Relaxed surfaces of O3TlPa (Pm-3m)

Miller indices refer to the conventional cell with roughly a = 4.4 Å. A slab's termination, or an adsorbate's site, needn't be the most stable one. Unless it was free, the lattice is the bulk crystal's, which may come from another functional.

A (100) slab (18 O, 6 Pa and 6 Tl atoms), relaxed in r2SCAN+rVV10:
30
Lattice="4.3637 0 0 0 8.7274 0 0 0 28.5912" pbc="T T F"
Tl 0 0.613 7.602
O 2.182 1.939 7.926
O 0 1.979 9.908
Pa 2.182 2.208 9.897
O 2.182 4.482 9.949
O 0 6.572 9.862
Pa 2.182 6.543 9.988
O 2.182 8.604 9.992
Tl 0 0.037 12.052
O 2.182 2.194 12.084
Tl 0 4.369 12.127
O 2.182 6.514 12.133
O 2.182 0 14.296
O 0 2.22 14.273
Pa 2.182 2.177 14.274
O 2.182 4.364 14.296
O 0 6.508 14.318
Pa 2.182 6.55 14.317
O 2.182 2.213 16.458
Tl 0 4.359 16.464
O 2.182 6.533 16.507
Tl 0 8.691 16.54
O 2.182 0.124 18.599
Pa 2.182 2.184 18.603
O 2.182 4.245 18.642
O 0 2.155 18.729
Pa 2.182 6.52 18.694
O 0 6.748 18.683
O 2.182 6.788 20.666
Tl 0 8.115 20.989

A (100) slab with Tl2O2 beyond the crystal's formula (20 O, 6 Pa and 8 Tl atoms), relaxed in r2SCAN+rVV10:
34
Lattice="4.3637 0 0 0 8.7274 0 0 0 28.5912" pbc="T T F"
Tl 3.871 0 7.664
O 2.301 1.631 7.901
Tl 4.263 4.364 7.877
O 2.301 7.096 7.901
O 2.186 4.364 9.54
Pa 2.169 2.154 9.941
O 4.355 2.252 9.887
O 4.355 6.475 9.887
Pa 2.169 6.573 9.941
O 2.247 0 10.3
Tl 4.352 0 12.142
O 2.184 2.389 12.124
Tl 4.358 4.364 12.129
O 2.184 6.339 12.124
O 2.193 0 14.142
O 0 2.182 14.295
Pa 2.182 2.182 14.296
O 0 6.546 14.295
Pa 2.182 6.546 14.296
O 2.171 4.364 14.449
Tl 0.005 0 16.462
O 2.18 1.976 16.467
Tl 0.012 4.364 16.45
O 2.18 6.752 16.467
O 2.116 4.364 18.292
O 0.009 2.111 18.705
Pa 2.194 2.209 18.65
Pa 2.194 6.518 18.65
O 0.009 6.616 18.705
O 2.178 0 19.05
Tl 0.098 0 20.713
O 2.063 2.73 20.691
O 2.063 5.997 20.691
Tl 0.492 4.364 20.928

A (100) slab with Tl2O2 beyond the crystal's formula (20 O, 6 Pa and 8 Tl atoms, net moment 2 μB), relaxed in r2SCAN+rVV10:
34
Lattice="4.3637 0 0 0 8.7274 0 0 0 28.5912" pbc="T T F"
Tl 3.274 0 7.372
O 2.29 1.928 7.815
Tl 4.211 4.364 7.819
O 2.29 6.8 7.815
O 2.195 4.364 9.642
Pa 2.169 2.179 9.932
O 4.356 2.279 9.943
O 4.356 6.449 9.943
Pa 2.169 6.549 9.932
O 2.269 0 10.045
Tl 4.343 0 12.112
O 2.187 2.304 12.119
Tl 4.356 4.364 12.117
O 2.187 6.423 12.119
O 2.191 0 14.184
O 0 2.182 14.296
Pa 2.182 2.182 14.296
O 0 6.546 14.296
Pa 2.182 6.546 14.296
O 2.173 4.364 14.407
Tl 0.008 0 16.473
O 2.177 2.06 16.472
Tl 0.021 4.364 16.479
O 2.177 6.668 16.472
O 2.094 4.364 18.547
O 0.008 2.085 18.648
O 0.008 6.642 18.648
Pa 2.195 2.185 18.659
Pa 2.195 6.543 18.659
O 2.169 0 18.947
Tl 0.152 0 20.773
O 2.073 2.435 20.776
O 2.073 6.293 20.776
Tl 1.092 4.364 21.22
